Relaxed crystal structures

Mn24Ni5 (C2), relaxed in r2SCAN:
{"group": "C2", "cell": {"a": 12.93, "b": 9.106, "c": 9.217, "beta": 134.41}, "sites": [["Mn", "4c", 0.0419, 0, 0.4022], ["Mn", "4c", 0.0474, 0.288, 0.6852], ["Mn", "4c", 0.0853, 0.7371, 0.3554], ["Mn", "4c", 0.0874, 0.9294, 0.1697], ["Mn", "4c", 0.0877, 0.3737, 1], ["Mn", "4c", 0.0879, 0.5537, 0.8066], ["Mn", "4c", 0.1391, 0.1889, 0.2834], ["Mn", "4c", 0.1407, 0.7827, 0.6765], ["Mn", "4c", 0.1424, 0.5008, 0.5934], ["Mn", "4c", 0.1496, 0.1088, 0.9982], ["Mn", "4c", 0.2166, 0.2342, 0.6236], ["Mn", "4c", 0.2204, 0.0496, 0.7996], ["Ni", "2a", 0, 0.6483, 0], ["Ni", "4c", 0.1723, 0.4686, 0.3508], ["Ni", "4c", 0.1772, 0.8262, 0.9914]]}

Mn13Fe3 (Amm2), relaxed in r2SCAN:
{"group": "Amm2", "cell": {"a": 6.204, "b": 8.304, "c": 8.373}, "sites": [["Mn", "2a", 0, 0, -0.0051], ["Mn", "2a", 0, 0, 0.4851], ["Mn", "2b", 0.5, 0, 0], ["Mn", "4c", 0.2554, 0, 0.7369], ["Mn", "4d", 0, 0.2603, 0.7398], ["Mn", "4e", 0.5, 0.2541, 0.7403], ["Mn", "8f", 0.2547, 0.2542, 0.9929], ["Fe", "2b", 0.5, 0, 0.4839], ["Fe", "4c", 0.2551, 0, 0.2456]]}

Mn3Ge (I4/mmm), relaxed in r2SCAN:
{"group": "I4/mmm", "cell": {"a": 3.856, "c": 7.444}, "sites": [["Mn", "2a", 0, 0, 0], ["Mn", "4d", 0, 0.5, 0.25], ["Ge", "2b", 0, 0, 0.5]]}
